Relaxed structures from a DFT study of cyclohexene adsorbed on α-cristobalite SiO2(101) with 4.9 single silanols per nm²

They can include metastable forms and reference structures, such as a clean host or a free molecule. Learned potentials proposed many of the starting structures, and made any amorphous part.

A slab (C6H26O64Si32), relaxed in r2SCAN+rVV10 with the first 40 atoms held:
128
Lattice="12.8567 0 0 -2.0524 12.6918 0 0 0 29" pbc="T T F"
H 7.08 2.814 5
H 3.353 5.987 5
H -0.375 9.16 5
H 8.755 12.333 5
H 1.73 0.184 5.474
H 10.859 3.357 5.474
H 7.132 6.53 5.474
H 3.405 9.703 5.474
O 5.86 1.102 6.332
O 2.133 4.275 6.332
O 11.262 7.448 6.332
O 7.535 10.621 6.332
Si 6.589 2.542 6.355
Si 2.862 5.715 6.355
Si -0.866 8.888 6.355
Si 8.264 12.061 6.355
Si 2.254 0.294 6.843
O 9.267 0.518 6.773
Si 11.383 3.467 6.843
O 5.539 3.691 6.773
Si 7.656 6.64 6.843
O 1.812 6.864 6.773
Si 3.929 9.813 6.843
O 10.941 10.037 6.773
O 0 2.816 6.898
O 9.129 5.989 6.898
O 5.402 9.162 6.898
O 1.675 12.335 6.898
Si 5.232 0.017 7.345
O 2.383 1.84 7.29
Si 1.505 3.19 7.345
O 11.512 5.013 7.29
Si 10.634 6.363 7.345
O 7.785 8.186 7.29
Si 6.907 9.536 7.345
O 4.058 11.358 7.29
O 7.806 2.577 7.414
O 4.078 5.75 7.414
O 0.351 8.923 7.414
O 9.48 12.096 7.414
Si 9.1 1.718 7.849
O 10.408 2.668 7.866
Si 5.38 4.893 7.853
O 6.681 5.849 7.862
Si 1.65 8.065 7.855
O 2.953 9.019 7.864
Si 10.778 11.239 7.854
O -0.774 12.191 7.865
O 5.248 0.652 8.827
O 1.544 3.807 8.834
O 10.661 6.996 8.828
O 6.946 10.178 8.821
O 8.852 1.146 9.338
O 5.204 4.33 9.355
O 1.457 7.503 9.36
O 10.574 10.682 9.359
O 9.241 5.298 10.241
O 5.477 8.5 10.206
Si 4.587 0.406 10.274
O 0.07 2.158 10.252
Si 0.888 3.558 10.284
Si 10.005 6.726 10.272
Si 6.265 9.914 10.252
O 1.747 11.679 10.25
O 3.576 1.613 10.621
O -0.122 4.78 10.6
O 8.972 7.92 10.616
O 5.242 11.115 10.585
Si 9.365 1.316 10.861
Si 5.677 4.543 10.891
Si 1.93 7.704 10.898
Si 11.042 10.871 10.899
O 10.837 0.674 11.002
O 7.149 3.93 11.141
O 3.408 7.103 11.13
O -0.339 10.266 11.122
O 9.504 2.871 11.279
O 5.795 6.109 11.274
O 2.034 9.267 11.293
O -1.717 12.427 11.331
O 5.758 0.409 11.389
Si 12.353 1.118 11.352
O 2.034 3.557 11.421
Si 8.702 4.27 11.382
O 11.165 6.75 11.399
Si 4.954 7.482 11.361
O 7.418 9.917 11.388
Si 1.203 10.648 11.383
Si 5.013 12.224 11.744
O 8.344 0.523 11.838
Si 3.384 2.732 11.787
O 4.618 3.775 11.831
Si -0.366 5.889 11.753
O 0.891 6.904 11.846
Si 8.737 9.053 11.75
O 10.003 10.056 11.838
O 12.495 1.882 12.777
O 8.944 4.955 12.843
O 5.175 8.207 12.809
O 1.368 11.346 12.847
O 3.273 2.035 13.24
H 9.853 4.914 13.172
O -0.707 5.142 13.161
H 6.07 8.144 13.17
O 8.394 8.339 13.175
H 4.945 10.549 13.226
H 2.267 11.389 13.2
O 4.687 11.476 13.152
H 3.023 1.106 13.266
H -0.339 4.256 13.277
H 8.737 7.45 13.315
H 8.337 12.018 13.328
H 12.434 1.32 13.574
H 10.031 1.845 14.191
C 8.46 11.866 14.409
H 10.646 11.493 14.509
H 8.287 10.796 14.568
H 6.453 12.602 14.725
C 9.868 12.192 14.808
C 9.492 0.012 15.177
C 9.923 1.475 15.218
C 12.249 0.58 15.527
H 9.159 2.093 15.694
H 0.428 0.726 15.824
H 11.677 2.619 15.792
C 11.254 1.621 15.953
H 7.366 12.326 16.203
H 11.099 1.546 17.037

A slab (C6H26O64Si32), relaxed in r2SCAN+rVV10 with the first 40 atoms held:
128
Lattice="12.8567 0 0 -2.0524 12.6918 0 0 0 29" pbc="T T F"
H 7.08 2.814 5
H 3.353 5.987 5
H -0.375 9.16 5
H 8.755 12.333 5
H 1.73 0.184 5.474
H 10.859 3.357 5.474
H 7.132 6.53 5.474
H 3.405 9.703 5.474
O 5.86 1.102 6.332
O 2.133 4.275 6.332
O 11.262 7.448 6.332
O 7.535 10.621 6.332
Si 6.589 2.542 6.355
Si 2.862 5.715 6.355
Si -0.866 8.888 6.355
Si 8.264 12.061 6.355
Si 2.254 0.294 6.843
O 9.267 0.518 6.773
Si 11.383 3.467 6.843
O 5.539 3.691 6.773
Si 7.656 6.64 6.843
O 1.812 6.864 6.773
Si 3.929 9.813 6.843
O 10.941 10.037 6.773
O 0 2.816 6.898
O 9.129 5.989 6.898
O 5.402 9.162 6.898
O 1.675 12.335 6.898
Si 5.232 0.017 7.345
O 2.383 1.84 7.29
Si 1.505 3.19 7.345
O 11.512 5.013 7.29
Si 10.634 6.363 7.345
O 7.785 8.186 7.29
Si 6.907 9.536 7.345
O 4.058 11.358 7.29
O 7.806 2.577 7.414
O 4.078 5.75 7.414
O 0.351 8.923 7.414
O 9.48 12.096 7.414
Si 9.1 1.718 7.849
O 10.408 2.667 7.867
Si 5.379 4.893 7.852
O 6.681 5.849 7.862
Si 1.65 8.065 7.856
O 2.953 9.019 7.864
Si 10.779 11.24 7.856
O -0.772 12.19 7.864
O 5.249 0.649 8.829
O 1.545 3.807 8.834
O 10.667 6.997 8.826
O 6.941 10.179 8.822
O 8.849 1.146 9.338
O 5.203 4.328 9.354
O 1.456 7.502 9.359
O 10.573 10.7 9.368
O 0.1 2.127 10.244
O 9.248 5.285 10.225
O 5.476 8.494 10.204
Si 4.594 0.397 10.278
Si 0.893 3.542 10.283
Si 10.008 6.716 10.265
Si 6.264 9.908 10.254
O 1.761 11.666 10.255
O 3.577 1.598 10.629
O -0.132 4.751 10.602
O 8.967 7.904 10.605
O 5.241 11.105 10.598
Si 9.365 1.313 10.86
Si 5.677 4.538 10.89
Si 1.926 7.694 10.9
Si 11.037 10.871 10.911
O 10.837 0.673 10.995
O 7.15 3.929 11.136
O 3.407 7.099 11.13
O -0.339 10.275 11.125
O 9.502 2.867 11.283
O 5.792 6.104 11.276
O 2.022 9.254 11.307
O 5.765 0.404 11.394
Si 12.348 1.12 11.359
O 2.042 3.553 11.417
Si 8.704 4.267 11.373
O 11.165 6.737 11.394
Si 4.953 7.478 11.361
O 7.422 9.906 11.384
Si 1.204 10.643 11.389
O -1.736 12.419 11.38
Si -0.37 5.868 11.75
Si 8.734 9.033 11.742
O 8.35 0.518 11.84
Si 3.387 2.724 11.789
O 4.624 3.764 11.83
O 0.889 6.88 11.84
O 10.007 10.026 11.835
Si 5.019 12.219 11.754
O 12.466 1.947 12.749
O 8.947 4.968 12.828
O 5.176 8.204 12.808
O 1.37 11.345 12.852
H 9.86 4.938 13.15
O 3.267 2.032 13.245
H -0.38 4.218 13.242
O -0.71 5.122 13.158
H 6.073 8.142 13.164
O 8.384 8.305 13.159
H 4.946 10.551 13.239
H 2.268 11.386 13.206
O 4.7 11.481 13.17
H 3.037 1.098 13.271
H 8.706 7.404 13.28
H 8.721 11.874 13.36
H 12.268 1.523 13.607
H -1.571 11.815 14.172
H 7.528 11.014 14.312
H 9.435 0.89 14.404
C 8.4 11.668 14.388
H 9.756 10.007 14.699
C 10.065 0.288 15.067
C 9.534 10.979 15.141
C 10.783 11.855 15.149
C 12.512 0.587 15.495
C 11.268 1.081 15.482
H 0.479 1.232 15.787
H 11.104 2.111 15.788
H -1.337 11.472 15.862
H 9.447 0.092 15.953
H 9.217 10.798 16.174

A slab (C6H26O64Si32), relaxed in r2SCAN+rVV10 with the first 40 atoms held:
128
Lattice="12.8567 0 0 -2.0524 12.6918 0 0 0 29" pbc="T T F"
H 7.08 2.814 5
H 3.353 5.987 5
H -0.375 9.16 5
H 8.755 12.333 5
H 1.73 0.184 5.474
H 10.859 3.357 5.474
H 7.132 6.53 5.474
H 3.405 9.703 5.474
O 5.86 1.102 6.332
O 2.133 4.275 6.332
O 11.262 7.448 6.332
O 7.535 10.621 6.332
Si 6.589 2.542 6.355
Si 2.862 5.715 6.355
Si -0.866 8.888 6.355
Si 8.264 12.061 6.355
Si 2.254 0.294 6.843
O 9.267 0.518 6.773
Si 11.383 3.467 6.843
O 5.539 3.691 6.773
Si 7.656 6.64 6.843
O 1.812 6.864 6.773
Si 3.929 9.813 6.843
O 10.941 10.037 6.773
O 0 2.816 6.898
O 9.129 5.989 6.898
O 5.402 9.162 6.898
O 1.675 12.335 6.898
Si 5.232 0.017 7.345
O 2.383 1.84 7.29
Si 1.505 3.19 7.345
O 11.512 5.013 7.29
Si 10.634 6.363 7.345
O 7.785 8.186 7.29
Si 6.907 9.536 7.345
O 4.058 11.358 7.29
O 7.806 2.577 7.414
O 4.078 5.75 7.414
O 0.351 8.923 7.414
O 9.48 12.096 7.414
Si 10.774 11.238 7.849
Si 9.107 1.72 7.853
O 10.408 2.676 7.863
Si 5.377 4.892 7.856
O 6.68 5.846 7.864
Si 1.649 8.067 7.857
O 2.955 9.017 7.865
O -0.774 12.186 7.866
O 5.271 0.631 8.835
O 1.538 3.825 8.825
O 10.667 7.006 8.821
O 6.922 10.169 8.828
O 10.522 10.666 9.338
O 8.931 1.155 9.355
O 5.182 4.33 9.36
O 1.443 7.529 9.369
O 0.114 2.115 10.224
O 9.199 5.324 10.206
O 1.769 11.648 10.25
Si 4.617 0.37 10.283
Si 0.875 3.545 10.264
Si 9.988 6.737 10.253
O 5.484 8.495 10.252
Si 6.263 9.917 10.275
O 3.592 1.581 10.599
O -0.164 4.735 10.601
O 8.967 7.936 10.596
O 5.247 11.119 10.627
Si 9.401 1.366 10.892
Si 5.649 4.522 10.901
Si 1.904 7.701 10.914
Si 11.035 10.835 10.861
O -0.351 10.193 10.998
O 10.875 0.76 11.142
O 7.131 3.93 11.134
O 3.384 7.106 11.13
O 9.515 2.933 11.277
O 5.745 6.083 11.307
O -1.682 12.389 11.282
O 5.764 0.381 11.419
Si 12.43 1.098 11.374
O 2.033 3.565 11.393
Si 8.677 4.307 11.363
O 11.147 6.735 11.383
Si 4.929 7.473 11.389
O 1.986 9.248 11.385
O 7.433 9.924 11.393
Si 1.159 10.64 11.364
Si 3.354 2.696 11.749
Si -0.398 5.861 11.741
O 8.347 0.591 11.83
O 4.613 3.707 11.84
O 0.874 6.856 11.838
Si 8.742 9.049 11.752
O 10.018 10.042 11.84
Si 5.057 12.243 11.788
O -0.18 1.8 12.828
O 8.901 5.033 12.811
O 1.274 11.463 12.757
O 5.101 8.177 12.85
H 0.734 1.773 13.145
H 3.335 1.039 13.234
O 3.011 1.946 13.154
H 9.8 4.974 13.163
O -0.749 5.129 13.156
H 8.668 7.378 13.234
H 6.002 8.22 13.198
O 8.421 8.308 13.166
O 4.938 11.549 13.243
H -0.429 4.226 13.273
H 4.7 10.617 13.269
H -0.462 8.694 13.368
H 1.065 11.038 13.612
H 2.076 8.595 14.23
H 11.164 7.868 14.303
C -0.81 8.506 14.39
H 11.059 10.435 14.367
H 0.506 6.824 14.753
C -1.187 9.832 15.046
C 0.294 7.806 15.176
C 1.559 8.659 15.198
C 1.256 10.093 15.517
C 0.022 10.61 15.472
H 2.085 10.727 15.82
H -0.129 11.647 15.759
H 2.276 8.272 15.928
H 11.035 9.655 15.924
H -0.048 7.647 16.205
